Relaxed structures from a DFT study of Hf(OMe)4 adsorbed on TiN(111), with a full layer of NH in the places of the next N

They can include metastable forms and reference structures, such as a clean host or a free molecule. Learned potentials proposed many of the starting structures, and made any amorphous part.

A slab (C4H24HfN48O16Ti48), relaxed in r2SCAN+rVV10 with the first 48 atoms held:
141
Lattice="10.3475 0 0 -5.1737 8.9612 0 0 0 34" pbc="T T F"
O 1.725 0 5
O 6.898 0 5
O -0.862 1.494 5
O 4.311 1.494 5
O 1.725 2.987 5
O 6.898 2.987 5
O -0.862 4.481 5
O 4.311 4.481 5
O -3.449 5.974 5
O 1.725 5.974 5
O -0.862 7.468 5
O 4.311 7.468 5
Ti 3.449 0 5.95
Ti 8.623 0 5.95
Ti 0.862 1.494 5.95
Ti 6.036 1.494 5.95
Ti -1.725 2.987 5.95
Ti 3.449 2.987 5.95
Ti 0.862 4.481 5.95
Ti 6.036 4.481 5.95
Ti -1.725 5.974 5.95
Ti 3.449 5.974 5.95
Ti -4.311 7.468 5.95
Ti 0.862 7.468 5.95
N 0 0 7.17
N 5.174 0 7.17
N 2.587 1.494 7.17
N 7.761 1.494 7.17
N 0 2.987 7.17
N 5.174 2.987 7.17
N -2.587 4.481 7.17
N 2.587 4.481 7.17
N 0 5.974 7.17
N 5.174 5.974 7.17
N -2.587 7.468 7.17
N 2.587 7.468 7.17
Ti 1.725 0 8.389
Ti 6.898 0 8.389
Ti -0.862 1.494 8.389
Ti 4.311 1.494 8.389
Ti 1.725 2.987 8.389
Ti 6.898 2.987 8.389
Ti -0.862 4.481 8.389
Ti 4.311 4.481 8.389
Ti -3.449 5.974 8.389
Ti 1.725 5.974 8.389
Ti -0.862 7.468 8.389
Ti 4.311 7.468 8.389
N 3.449 -0.001 9.61
N 8.622 0.003 9.611
N 0.861 1.492 9.611
N 6.036 1.495 9.611
N -1.722 2.988 9.612
N 3.447 2.986 9.61
N 0.861 4.48 9.611
N 6.04 4.481 9.61
N -1.721 5.973 9.612
N 3.448 5.977 9.609
N -4.311 7.467 9.612
N 0.861 7.471 9.61
Ti 5.172 0.002 10.831
Ti 10.345 0.001 10.834
Ti 2.579 1.483 10.834
Ti 7.76 1.497 10.831
Ti 0.002 2.985 10.837
Ti 5.172 2.995 10.831
Ti -2.572 4.481 10.84
Ti 2.593 4.483 10.831
Ti 0.005 5.978 10.836
Ti 5.171 5.967 10.832
Ti -2.584 7.468 10.831
Ti 2.58 7.48 10.835
N 4.307 1.491 12.039
N 1.722 2.979 12.044
N 6.904 2.994 12.049
N -3.446 5.968 12.046
N 1.724 5.983 12.045
N 4.306 7.469 12.04
N 6.896 0.007 12.057
N -0.858 1.495 12.061
N -0.856 4.481 12.059
N 4.313 4.48 12.056
N -0.86 7.471 12.059
N -3.453 8.956 12.059
Ti 3.442 2.984 13.248
Ti 0.855 4.486 13.247
Ti 3.453 0.008 13.308
Ti 8.63 0.002 13.297
Ti 0.882 1.494 13.33
Ti 6.046 1.498 13.254
Ti -1.721 2.996 13.313
Ti 6.043 4.483 13.291
Ti -1.721 5.974 13.304
Ti 3.44 5.989 13.255
Ti -4.302 7.469 13.253
Ti 0.875 7.475 13.313
N 5.173 0.022 14.36
N 2.592 1.493 14.352
N 7.755 1.499 14.352
N 0.016 2.994 14.361
N 5.155 3.022 14.377
N -2.583 4.484 14.359
N 2.626 4.478 14.402
N 5.156 5.932 14.375
N 0.014 5.971 14.353
N -2.593 7.458 14.353
N 2.595 7.467 14.359
N 5.172 8.94 14.356
H 2.821 1.682 15.34
H 5.219 2.503 15.261
H 2.052 4.459 15.258
H 5.256 6.459 15.268
H 5.172 0.031 15.377
H 7.729 1.48 15.367
H 0.014 3.003 15.378
H 7.567 4.522 15.359
H 0.004 5.961 15.369
H 2.746 7.406 15.367
H -2.628 7.47 15.368
H 5.167 8.884 15.371
Hf 4.215 4.534 16.176
O 3.927 2.552 16.686
O 4.416 6.509 16.775
O 6.013 4.328 17.041
H 7.792 3.283 17.102
O 2.485 4.677 17.21
H 6.325 2.29 17.284
H 0.643 5.571 17.43
H 2.026 6.695 17.429
C 6.775 3.267 17.524
C 1.693 5.694 17.74
H 3.47 0.948 17.892
C 3.554 2.042 17.938
C 4.774 6.935 18.061
H 4.722 8.029 18.131
H 2.59 2.456 18.258
H 5.795 6.617 18.308
H 6.881 3.322 18.615
H 4.294 2.285 18.713
H 1.701 5.667 18.837
H 4.105 6.521 18.828

A slab (C4H24HfN48O16Ti48), relaxed in r2SCAN+rVV10 with the first 48 atoms held:
141
Lattice="10.3475 0 0 -5.1737 8.9612 0 0 0 34" pbc="T T F"
O 1.725 0 5
O 6.898 0 5
O -0.862 1.494 5
O 4.311 1.494 5
O 1.725 2.987 5
O 6.898 2.987 5
O -0.862 4.481 5
O 4.311 4.481 5
O -3.449 5.974 5
O 1.725 5.974 5
O -0.862 7.468 5
O 4.311 7.468 5
Ti 3.449 0 5.95
Ti 8.623 0 5.95
Ti 0.862 1.494 5.95
Ti 6.036 1.494 5.95
Ti -1.725 2.987 5.95
Ti 3.449 2.987 5.95
Ti 0.862 4.481 5.95
Ti 6.036 4.481 5.95
Ti -1.725 5.974 5.95
Ti 3.449 5.974 5.95
Ti -4.311 7.468 5.95
Ti 0.862 7.468 5.95
N 0 0 7.17
N 5.174 0 7.17
N 2.587 1.494 7.17
N 7.761 1.494 7.17
N 0 2.987 7.17
N 5.174 2.987 7.17
N -2.587 4.481 7.17
N 2.587 4.481 7.17
N 0 5.974 7.17
N 5.174 5.974 7.17
N -2.587 7.468 7.17
N 2.587 7.468 7.17
Ti 1.725 0 8.389
Ti 6.898 0 8.389
Ti -0.862 1.494 8.389
Ti 4.311 1.494 8.389
Ti 1.725 2.987 8.389
Ti 6.898 2.987 8.389
Ti -0.862 4.481 8.389
Ti 4.311 4.481 8.389
Ti -3.449 5.974 8.389
Ti 1.725 5.974 8.389
Ti -0.862 7.468 8.389
Ti 4.311 7.468 8.389
N 3.45 0.001 9.612
N 8.625 0 9.61
N 0.865 1.494 9.61
N 6.034 1.497 9.61
N -1.725 2.987 9.611
N 3.449 2.99 9.611
N 0.861 4.479 9.61
N 6.034 4.483 9.612
N -1.725 5.973 9.611
N 3.45 5.974 9.611
N -4.308 7.468 9.611
N 0.861 7.465 9.61
Ti 0.015 0 10.833
Ti 5.184 0.002 10.832
Ti 2.589 1.496 10.831
Ti 7.756 1.491 10.832
Ti 0.001 2.986 10.831
Ti 5.167 3 10.841
Ti 2.583 4.483 10.835
Ti 7.76 4.48 10.831
Ti -0.006 5.963 10.836
Ti 5.176 5.98 10.837
Ti -2.585 7.466 10.833
Ti 2.583 7.473 10.83
N -0.857 1.492 12.038
N 4.316 1.5 12.046
N 6.891 2.988 12.049
N 1.718 5.97 12.045
N -0.86 7.463 12.04
N 4.32 7.47 12.043
N 1.732 0 12.059
N 6.899 0.002 12.056
N 1.722 2.988 12.058
N -0.866 4.475 12.057
N 4.309 4.486 12.059
N -3.452 5.977 12.061
Ti 8.636 0 13.245
Ti 3.454 5.968 13.246
Ti 3.452 0.01 13.255
Ti 0.86 1.496 13.305
Ti 6.039 1.503 13.292
Ti -1.726 2.999 13.254
Ti 3.454 2.993 13.305
Ti 0.855 4.491 13.316
Ti 6.033 4.484 13.312
Ti -1.723 5.983 13.298
Ti -4.315 7.488 13.329
Ti 0.862 7.455 13.256
N -0.002 0.005 14.352
N 5.219 0.005 14.375
N 2.599 1.493 14.352
N 7.74 1.46 14.377
N -0.018 2.976 14.36
N 5.169 2.989 14.359
N 2.583 4.494 14.353
N 7.759 4.474 14.352
N -0.003 5.981 14.358
N 5.16 5.985 14.361
N -2.566 7.478 14.357
N 2.57 7.503 14.401
H 10.067 0.108 15.339
H 8.159 1.776 15.261
H 2.88 7.014 15.255
H -0.454 8.784 15.27
H 2.593 1.45 15.367
H 5.225 2.794 15.359
H -0.039 2.958 15.376
H 2.584 4.483 15.369
H 7.773 4.453 15.368
H 5.141 5.974 15.377
H -0.033 6.152 15.365
H -2.535 7.495 15.373
Hf 1.744 8.847 16.177
O 8.762 0.665 16.689
O -0.045 7.987 16.768
O 6.162 1.529 17.044
H 6.141 3.593 17.115
O 2.525 7.295 17.211
H 7.748 2.846 17.295
H 2.753 5.26 17.419
H 1.062 5.824 17.375
C 6.679 2.727 17.534
C 2.076 6.077 17.717
C 9.4 0.606 17.936
H 0.034 1.097 17.884
H -1.47 7.413 18.141
C -0.578 8.048 18.063
H 4.316 0.116 18.322
H 4.37 8.528 18.254
H 6.575 2.784 18.625
H 8.817 1.115 18.716
H 2.063 6.087 18.815
H 0.142 7.703 18.818

A slab (C4H24HfN48O16Ti48), relaxed in r2SCAN+rVV10 with the first 48 atoms held:
141
Lattice="10.3475 0 0 -5.1737 8.9612 0 0 0 34" pbc="T T F"
O 1.725 0 5
O 6.898 0 5
O -0.862 1.494 5
O 4.311 1.494 5
O 1.725 2.987 5
O 6.898 2.987 5
O -0.862 4.481 5
O 4.311 4.481 5
O -3.449 5.974 5
O 1.725 5.974 5
O -0.862 7.468 5
O 4.311 7.468 5
Ti 3.449 0 5.95
Ti 8.623 0 5.95
Ti 0.862 1.494 5.95
Ti 6.036 1.494 5.95
Ti -1.725 2.987 5.95
Ti 3.449 2.987 5.95
Ti 0.862 4.481 5.95
Ti 6.036 4.481 5.95
Ti -1.725 5.974 5.95
Ti 3.449 5.974 5.95
Ti -4.311 7.468 5.95
Ti 0.862 7.468 5.95
N 0 0 7.17
N 5.174 0 7.17
N 2.587 1.494 7.17
N 7.761 1.494 7.17
N 0 2.987 7.17
N 5.174 2.987 7.17
N -2.587 4.481 7.17
N 2.587 4.481 7.17
N 0 5.974 7.17
N 5.174 5.974 7.17
N -2.587 7.468 7.17
N 2.587 7.468 7.17
Ti 1.725 0 8.389
Ti 6.898 0 8.389
Ti -0.862 1.494 8.389
Ti 4.311 1.494 8.389
Ti 1.725 2.987 8.389
Ti 6.898 2.987 8.389
Ti -0.862 4.481 8.389
Ti 4.311 4.481 8.389
Ti -3.449 5.974 8.389
Ti 1.725 5.974 8.389
Ti -0.862 7.468 8.389
Ti 4.311 7.468 8.389
N 3.449 0 9.611
N 8.623 0 9.61
N 0.863 1.494 9.61
N 6.035 1.494 9.61
N -1.724 2.988 9.611
N 3.449 2.987 9.611
N 0.862 4.481 9.611
N 6.036 4.481 9.611
N -1.724 5.974 9.611
N 3.449 5.974 9.61
N -4.311 7.467 9.611
N 0.862 7.468 9.611
Ti 0.004 0.002 10.833
Ti 5.174 0.003 10.835
Ti 2.586 1.493 10.835
Ti 7.759 1.497 10.833
Ti 0.002 2.987 10.835
Ti 5.175 2.988 10.835
Ti -2.587 4.481 10.836
Ti 2.587 4.483 10.836
Ti 0 5.975 10.836
Ti 5.173 5.974 10.835
Ti -2.586 7.469 10.836
Ti 2.586 7.465 10.833
N 6.894 0 12.047
N -0.86 1.498 12.047
N 4.314 7.464 12.047
N 1.725 0.002 12.055
N 4.312 1.492 12.051
N 1.722 2.988 12.051
N 6.897 2.987 12.055
N -0.862 4.481 12.052
N 4.313 4.483 12.051
N -3.449 5.974 12.052
N 1.726 5.974 12.055
N -0.863 7.468 12.052
Ti 3.449 0.002 13.288
Ti 8.625 0.004 13.256
Ti 0.864 1.499 13.293
Ti 6.037 1.497 13.293
Ti -1.722 2.992 13.286
Ti 3.451 2.991 13.266
Ti 0.864 4.487 13.289
Ti 6.041 4.483 13.288
Ti -1.723 5.978 13.286
Ti 3.453 5.977 13.293
Ti -4.309 7.471 13.287
Ti 0.863 7.471 13.287
N 10.34 0.002 14.344
N 7.764 1.487 14.344
N 2.593 7.475 14.345
N 5.175 0 14.364
N 2.588 1.498 14.357
N -0.001 2.988 14.363
N 5.171 2.987 14.357
N -2.586 4.483 14.357
N 2.589 4.479 14.357
N -0.001 5.975 14.357
N 5.174 5.976 14.364
N -2.586 7.467 14.357
H 7.787 1.434 15.355
H 2.618 1.525 15.37
H -0.017 3.013 15.378
H 5.109 2.991 15.37
H 2.599 4.417 15.369
H -2.57 4.476 15.372
H -0.027 5.979 15.372
H 5.205 5.955 15.378
H -2.596 7.437 15.372
H 2.61 7.507 15.356
H -0.032 8.928 15.378
H 5.112 8.953 15.355
H 6.866 2.782 16.735
H 1.551 0.085 16.768
H 1.867 6.046 16.751
H 1.511 7.691 17.308
H 5.465 7.916 17.298
H 8.435 2.234 17.354
C 7.582 2.893 17.556
C 1.396 6.628 17.55
C -3.903 8.338 17.555
O -2.344 4.219 17.654
O 0.045 6.296 17.658
O -2.948 7.326 17.656
Hf -1.75 5.946 18.253
H 7.105 2.567 18.487
H 1.922 6.428 18.491
H -3.996 8.881 18.502
O -1.756 5.944 20.161
C -1.766 5.937 21.553
H -2.09 4.962 21.932
H -0.766 6.144 21.947
H -2.452 6.7 21.937

A slab (C4H24HfN48O16Ti48), relaxed in rev-vdW-DF2 with the first 48 atoms held:
141
Lattice="10.362 0 0 -5.181 8.9737 0 0 0 34.0476" pbc="T T F"
O 1.727 0 5.007
O 6.908 0 5.007
O -0.863 1.496 5.007
O 4.317 1.496 5.007
O 1.727 2.991 5.007
O 6.908 2.991 5.007
O -0.863 4.487 5.007
O 4.317 4.487 5.007
O -3.454 5.982 5.007
O 1.727 5.982 5.007
O -0.863 7.479 5.007
O 4.317 7.479 5.007
Ti 3.454 0 5.958
Ti 8.635 0 5.958
Ti 0.863 1.496 5.958
Ti 6.045 1.496 5.958
Ti -1.727 2.991 5.958
Ti 3.454 2.991 5.958
Ti 0.863 4.487 5.958
Ti 6.045 4.487 5.958
Ti -1.727 5.982 5.958
Ti 3.454 5.982 5.958
Ti -4.317 7.479 5.958
Ti 0.863 7.479 5.958
N 0 0 7.18
N 5.181 0 7.18
N 2.591 1.496 7.18
N 7.772 1.496 7.18
N 0 2.991 7.18
N 5.181 2.991 7.18
N -2.591 4.487 7.18
N 2.591 4.487 7.18
N 0 5.982 7.18
N 5.181 5.982 7.18
N -2.591 7.479 7.18
N 2.591 7.479 7.18
Ti 1.727 0 8.401
Ti 6.908 0 8.401
Ti -0.863 1.496 8.401
Ti 4.317 1.496 8.401
Ti 1.727 2.991 8.401
Ti 6.908 2.991 8.401
Ti -0.863 4.487 8.401
Ti 4.317 4.487 8.401
Ti -3.454 5.982 8.401
Ti 1.727 5.982 8.401
Ti -0.863 7.479 8.401
Ti 4.317 7.479 8.401
N 3.454 0.001 9.625
N 8.637 0 9.623
N 0.866 1.496 9.623
N 6.043 1.5 9.623
N -1.728 2.992 9.624
N 3.454 2.994 9.624
N 0.863 4.486 9.623
N 6.043 4.49 9.625
N -1.727 5.982 9.623
N 3.455 5.982 9.624
N -4.315 7.478 9.624
N 0.862 7.476 9.623
Ti 0.015 0.001 10.849
Ti 5.191 0.002 10.849
Ti 2.592 1.5 10.847
Ti 7.768 1.495 10.847
Ti 0.002 2.99 10.846
Ti -2.591 4.487 10.846
Ti -2.589 7.476 10.849
Ti 2.588 7.483 10.846
Ti 5.175 3.005 10.856
Ti 2.587 4.489 10.85
Ti -0.006 5.972 10.851
Ti 5.184 5.989 10.853
N 1.734 0.001 12.075
N 6.909 0.002 12.072
N -0.859 1.494 12.054
N 4.323 1.503 12.063
N 1.724 2.992 12.074
N 6.901 2.993 12.065
N -0.867 4.482 12.071
N 4.315 4.493 12.075
N -3.457 5.987 12.076
N 1.721 5.979 12.061
N -0.861 7.474 12.056
N 4.326 7.48 12.059
Ti 3.454 0.01 13.269
Ti 0.859 1.497 13.32
Ti 6.049 1.504 13.309
Ti -1.727 3.006 13.269
Ti 3.461 2.995 13.32
Ti 0.859 4.496 13.323
Ti 6.043 4.49 13.324
Ti -1.726 5.994 13.309
Ti 3.459 5.975 13.265
Ti -4.325 7.5 13.344
Ti 0.863 7.466 13.277
Ti 3.462 8.97 13.261
N 5.225 0.007 14.398
N 10.358 0.005 14.378
N 2.603 1.495 14.379
N 7.751 1.463 14.405
N -0.018 2.981 14.387
N 5.177 2.994 14.386
N 2.587 4.5 14.38
N 7.771 4.482 14.378
N -0.002 5.99 14.385
N 5.167 5.993 14.388
N -2.571 7.488 14.382
N 2.572 7.512 14.425
H 8.189 1.779 15.29
H 2.857 7.02 15.297
H -0.475 8.8 15.301
H 10.053 0.108 15.37
H 2.591 1.453 15.404
H 5.24 2.81 15.397
H -0.028 2.974 15.412
H -2.574 4.468 15.402
H 2.594 4.483 15.405
H 5.149 5.979 15.413
H -0.038 6.121 15.405
H -2.545 7.506 15.407
Hf 1.714 8.881 16.212
O 8.791 0.603 16.714
O -0.13 8.119 16.823
O 6.219 1.585 17.096
H 6.249 3.657 17.206
O 2.423 7.272 17.23
H 7.852 2.862 17.349
H 2.472 5.22 17.5
H 0.833 5.952 17.547
C 6.776 2.765 17.604
C 1.896 6.115 17.815
H 0.117 0.906 17.873
C 9.453 0.495 17.952
H -1.784 7.833 18.036
C -0.778 8.297 18.058
H 4.291 0.398 18.293
H 4.338 8.412 18.272
H 8.929 1.056 18.749
H 6.689 2.803 18.705
H 1.962 6.165 18.918
H -0.214 7.829 18.888

A slab (C4H24HfN48O16Ti48), relaxed in vdW-DF2 with the first 48 atoms held:
141
Lattice="10.6041 0 0 -5.3021 9.1834 0 0 0 34.8432" pbc="T T F"
O 1.768 0 5.124
O 7.069 0 5.124
O -0.883 1.531 5.124
O 4.418 1.531 5.124
O 1.768 3.061 5.124
O 7.069 3.061 5.124
O -0.883 4.592 5.124
O 4.418 4.592 5.124
O -3.535 6.122 5.124
O 1.768 6.122 5.124
O -0.883 7.653 5.124
O 4.418 7.653 5.124
Ti 3.534 0 6.098
Ti 8.837 0 6.098
Ti 0.883 1.531 6.098
Ti 6.186 1.531 6.098
Ti -1.768 3.061 6.098
Ti 3.534 3.061 6.098
Ti 0.883 4.592 6.098
Ti 6.186 4.592 6.098
Ti -1.768 6.122 6.098
Ti 3.534 6.122 6.098
Ti -4.418 7.653 6.098
Ti 0.883 7.653 6.098
N 0 0 7.348
N 5.302 0 7.348
N 2.651 1.531 7.348
N 7.953 1.531 7.348
N 0 3.061 7.348
N 5.302 3.061 7.348
N -2.651 4.592 7.348
N 2.651 4.592 7.348
N 0 6.122 7.348
N 5.302 6.122 7.348
N -2.651 7.653 7.348
N 2.651 7.653 7.348
Ti 1.768 0 8.597
Ti 7.069 0 8.597
Ti -0.883 1.531 8.597
Ti 4.418 1.531 8.597
Ti 1.768 3.061 8.597
Ti 7.069 3.061 8.597
Ti -0.883 4.592 8.597
Ti 4.418 4.592 8.597
Ti -3.535 6.122 8.597
Ti 1.768 6.122 8.597
Ti -0.883 7.653 8.597
Ti 4.418 7.653 8.597
N 8.836 0.002 9.848
N 0.883 1.528 9.848
N 3.534 3.06 9.845
N 8.834 3.062 9.848
N 0.88 4.589 9.844
N 6.186 4.593 9.848
N -1.764 6.124 9.849
N 3.534 6.124 9.845
N -4.413 7.654 9.847
N 0.885 7.656 9.848
N 3.538 0 9.851
N 6.183 1.537 9.851
Ti 5.312 0 11.11
Ti 2.65 1.534 11.097
Ti 7.952 1.53 11.108
Ti -0.004 3.056 11.097
Ti 5.289 3.078 11.116
Ti -2.649 4.595 11.098
Ti 2.646 4.592 11.09
Ti 0.012 6.126 11.109
Ti 5.305 6.134 11.091
Ti -2.651 7.652 11.106
Ti 2.652 7.66 11.094
Ti 5.305 9.176 11.107
N 1.766 -0.001 12.348
N -0.883 1.53 12.344
N 4.417 1.533 12.348
N 1.768 3.059 12.344
N 7.066 3.064 12.346
N -0.886 4.593 12.342
N 4.414 4.591 12.341
N -3.536 6.124 12.349
N 1.767 6.127 12.336
N 4.413 7.656 12.345
N -0.868 7.649 12.353
N 1.772 9.178 12.357
Ti 3.543 6.059 13.515
Ti 3.542 0.006 13.611
Ti 8.829 0.031 13.606
Ti 0.871 1.52 13.621
Ti 6.19 1.541 13.634
Ti -1.773 3.073 13.621
Ti 3.524 3.055 13.648
Ti 0.884 4.583 13.601
Ti 6.19 4.606 13.622
Ti -1.747 6.134 13.641
Ti 0.887 7.648 13.631
Ti 6.182 7.654 13.63
N 5.3 0.002 14.677
N 2.648 1.526 14.699
N 7.948 1.56 14.675
N -0.005 3.06 14.687
N 5.298 3.066 14.698
N -2.653 4.599 14.696
N 2.643 4.592 14.684
N -0.002 6.114 14.672
N 5.285 6.129 14.691
N -2.651 7.655 14.693
N 5.299 9.179 14.695
N 2.641 7.729 14.909
H 3.432 7.188 15.304
H 2.628 1.506 15.719
H 8.041 1.494 15.697
H 0.006 3.076 15.707
H 5.311 3.062 15.718
H -2.647 4.586 15.716
H 2.582 4.666 15.701
H 0.164 6.104 15.685
H 5.289 6.112 15.712
H -2.641 7.665 15.713
H -0.068 9.176 15.701
H 5.246 9.167 15.714
Hf 2.18 8.016 17.096
O 8.472 0.593 17.44
O 1.14 6.271 17.404
H -0.424 1.775 17.51
H 4.603 1.534 17.597
O 0.457 8.991 17.638
H -0.419 4.936 17.738
O 3.824 7.094 17.85
H 5.034 5.407 17.937
C 5.414 1.079 18.185
C 9.589 1.105 18.154
H 6.274 1.762 18.181
C 0.121 5.747 18.25
H 3.314 5.116 18.303
C 4.142 5.827 18.423
H 10.241 0.291 18.496
H -0.6 6.529 18.52
H 9.265 1.685 19.026
H 5.057 0.97 19.215
H 0.549 5.333 19.171
H 4.363 5.933 19.49
